Relaxed structures from a DFT study of AlHI adsorbed on Al/Co-terminated CoAl(110)

They can include metastable forms and reference structures, such as a clean host or a free molecule. Learned potentials proposed many of the starting structures, and made any amorphous part.

A slab (Al33Co32HI), relaxed in rev-vdW-DF2 with the first 32 atoms held:
67
Lattice="9.8332 0 0 -3.2777 9.2708 0 0 0 22.5" pbc="T T F"
Al 0 0 6
Co 2.458 0 6
Al 4.917 0 6
Co 7.375 0 6
Co -0.819 2.318 6
Al 1.639 2.318 6
Co 4.097 2.318 6
Al 6.555 2.318 6
Al -1.639 4.635 6
Co 0.819 4.635 6
Al 3.278 4.635 6
Co 5.736 4.635 6
Co -2.458 6.953 6
Al 0 6.953 6
Co 2.458 6.953 6
Al 4.917 6.953 6
Co 0.819 1.159 8.007
Al 3.278 1.159 8.007
Co 5.736 1.159 8.007
Al 8.194 1.159 8.007
Al 0 3.477 8.007
Co 2.458 3.477 8.007
Al 4.917 3.477 8.007
Co 7.375 3.477 8.007
Co -0.819 5.794 8.007
Al 1.639 5.794 8.007
Co 4.097 5.794 8.007
Al 6.555 5.794 8.007
Al -1.639 8.112 8.007
Co 0.819 8.112 8.007
Al 3.278 8.112 8.007
Co 5.736 8.112 8.007
Co 2.454 0.007 9.997
Al 4.917 -0.001 10.007
Co -0.811 2.316 9.996
Al 1.634 2.312 10.028
Co 4.079 2.328 10.01
Al 6.564 2.312 10.014
Co 0.835 4.622 10.009
Al 3.279 4.638 10.03
Co 5.733 4.641 9.996
Al 8.193 4.636 10.007
Al -0.009 6.959 10.013
Co 2.465 6.953 9.995
Al 4.919 6.956 10.027
Co 7.369 6.953 10
Co 4.099 9.265 10
Al 6.553 9.268 10.024
Co 0.812 1.149 11.948
Co 5.74 1.129 11.929
Co 7.404 3.481 11.931
Co -0.849 5.788 11.93
Co 0.813 8.142 11.931
Co 4.08 5.77 11.991
Co 5.734 8.11 11.956
Al 3.294 1.158 12.13
Al 8.185 1.158 12.142
Al 4.987 3.441 12.056
Al -0.007 3.492 12.128
Co 2.446 3.46 12.075
Al 1.583 5.849 12.052
Al -1.636 8.104 12.142
Al 6.534 5.784 12.169
Al 3.275 8.088 12.169
H 2.181 3.099 13.542
Al 3.323 4.702 13.892
I 3.295 4.677 16.373

A slab (Al33Co32HI), relaxed in rev-vdW-DF2 with the first 32 atoms held:
67
Lattice="9.8332 0 0 -3.2777 9.2708 0 0 0 22.5" pbc="T T F"
Al 0 0 6
Co 2.458 0 6
Al 4.917 0 6
Co 7.375 0 6
Co -0.819 2.318 6
Al 1.639 2.318 6
Co 4.097 2.318 6
Al 6.555 2.318 6
Al -1.639 4.635 6
Co 0.819 4.635 6
Al 3.278 4.635 6
Co 5.736 4.635 6
Co -2.458 6.953 6
Al 0 6.953 6
Co 2.458 6.953 6
Al 4.917 6.953 6
Co 0.819 1.159 8.007
Al 3.278 1.159 8.007
Co 5.736 1.159 8.007
Al 8.194 1.159 8.007
Al 0 3.477 8.007
Co 2.458 3.477 8.007
Al 4.917 3.477 8.007
Co 7.375 3.477 8.007
Co -0.819 5.794 8.007
Al 1.639 5.794 8.007
Co 4.097 5.794 8.007
Al 6.555 5.794 8.007
Al -1.639 8.112 8.007
Co 0.819 8.112 8.007
Al 3.278 8.112 8.007
Co 5.736 8.112 8.007
Al 0 0 10.013
Al 4.907 0.007 10.022
Co 7.375 0.005 9.994
Al 1.629 2.325 10.021
Co 4.103 2.322 10.005
Al 6.552 2.315 10.038
Co 9.01 2.312 9.996
Al -1.63 4.629 10.01
Co 0.823 4.641 9.996
Al 3.278 4.635 10.013
Co 5.734 4.631 9.998
Al 4.928 6.945 10.016
Co -2.455 6.957 9.998
Al 0.002 6.957 10.038
Co 2.453 6.951 9.993
Co -0.822 9.264 10.005
Co 0.787 1.141 11.944
Co 2.464 3.514 11.944
Co 7.401 3.47 11.941
Co -0.805 5.772 11.941
Co 5.677 1.153 12.005
Co 4.107 5.8 11.983
Al 3.297 8.098 11.977
Co 5.734 8.101 11.982
Co 0.806 8.17 12.005
Al 8.177 1.137 12.141
Al 3.197 1.216 12.07
Al 0.015 3.466 12.136
Al 1.653 5.818 12.141
Al 6.596 5.765 12.062
Al 4.925 3.5 12.161
Al -1.658 8.096 12.16
Al 4.896 6.968 13.896
I 1.811 9.149 14.215
H 4.948 6.933 15.488
